Relaxed crystal structures

Ga2S3 (Cc), relaxed in r2SCAN:
{"group": "Cc", "cell": {"a": 6.412, "b": 11.276, "c": 6.374, "beta": 108.64}, "sites": [["Ga", "4a", 0, 0.4161, 0], ["Ga", "4a", -0.032, 0.7532, -0.0032], ["S", "4a", 0.3471, 0.0797, 0.1175], ["S", "4a", 0.3621, 0.4132, 0.1347], ["S", "4a", 0.3516, 0.7491, 0.1131]]}

Ga2S3 (Imm2), relaxed in r2SCAN:
{"group": "Imm2", "cell": {"a": 3.676, "b": 11.132, "c": 5.363}, "sites": [["Ga", "4d", 0, 0.3409, 0], ["S", "4d", 0, 0.166, 0.7646], ["S", "2b", 0, 0.5, 0.7555]]}

Ga2S3 (Cmc21), relaxed in r2SCAN:
{"group": "Cmc2_1", "cell": {"a": 11.204, "b": 6.507, "c": 6.095}, "sites": [["Ga", "8b", 0.3405, 0.3312, 0], ["S", "8b", 0.3318, 0.3308, 0.3811], ["S", "4a", 0, 0.3243, 0.3677]]}

Ga2S3 (I41/amd), relaxed in r2SCAN:
{"group": "I4_1/amd", "origin": 2, "cell": {"a": 7.188, "c": 30.245}, "sites": [["Ga", "8e", 0, 0.25, 0.2049], ["Ga", "8c", 0, 0, 0], ["Ga", "16h", 0, 0.9791, 0.332], ["S", "16h", 0, 0.9947, 0.2502], ["S", "16h", 0, 0.0135, 0.0776], ["S", "16h", 0, 0.0176, 0.4129]]}

Ga2S3 (C2/m), relaxed in r2SCAN:
{"group": "C2/m", "cell": {"a": 15.684, "b": 3.636, "c": 7.005, "beta": 102.56}, "sites": [["Ga", "4i", 0.0872, 0, 0.8016], ["Ga", "4i", 0.3407, 0, 0.6841], ["S", "4i", 0.1772, 0, 0.1044], ["S", "4i", 0.4989, 0, 0.2523], ["S", "4i", 0.8281, 0, 0.4351]]}

GaS (P63/mmc), relaxed in r2SCAN:
{"group": "P6_3/mmc", "cell": {"a": 3.595, "c": 16.197}, "sites": [["Ga", "4f", "1/3", "2/3", 0.1746], ["S", "4f", "1/3", "2/3", 0.6086]]}

Ga2S3 (Cc), relaxed in r2SCAN:
{"group": "Cc", "cell": {"a": 11.265, "b": 6.461, "c": 7.061, "beta": 121.12}, "sites": [["Ga", "4a", 0, 0.0657, 0], ["Ga", "4a", 0.159, 0.4027, 0.4894], ["S", "4a", 0.0305, 0.4123, 0.1068], ["S", "4a", 0.2018, 0.0903, 0.635], ["S", "4a", 0.3631, 0.413, 0.1169]]}

Ga2S3 (I-42d), relaxed in r2SCAN:
{"group": "I-42d", "cell": {"a": 5.27, "c": 30.949}, "sites": [["Ga", "4a", 0, 0, 0], ["Ga", "4b", 0, 0, 0.5], ["Ga", "8c", 0, 0, 0.3397], ["S", "8d", 0.233, 0.25, 0.125], ["S", "16e", 0.2449, 0.7464, 0.0436]]}

Ga2S3 (C222), relaxed in r2SCAN:
{"group": "C222", "cell": {"a": 5.201, "b": 15.464, "c": 5.299}, "sites": [["Ga", "2a", 0, 0, 0], ["Ga", "2c", 0.5, 0, 0.5], ["Ga", "4h", 0, 0.1781, 0.5], ["S", "4k", 0.25, 0.25, 0.2344], ["S", "8l", 0.7405, 0.0877, 0.24]]}

Ga2S3 (C2221), relaxed in r2SCAN:
{"group": "C222_1", "cell": {"a": 15.52, "b": 5.307, "c": 5.228}, "sites": [["Ga", "4a", 0.749, 0, 0], ["Ga", "4a", 0.429, 0, 0], ["S", "4b", 0, 0.2347, 0.25], ["S", "8c", 0.837, 0.2439, 0.7472]]}
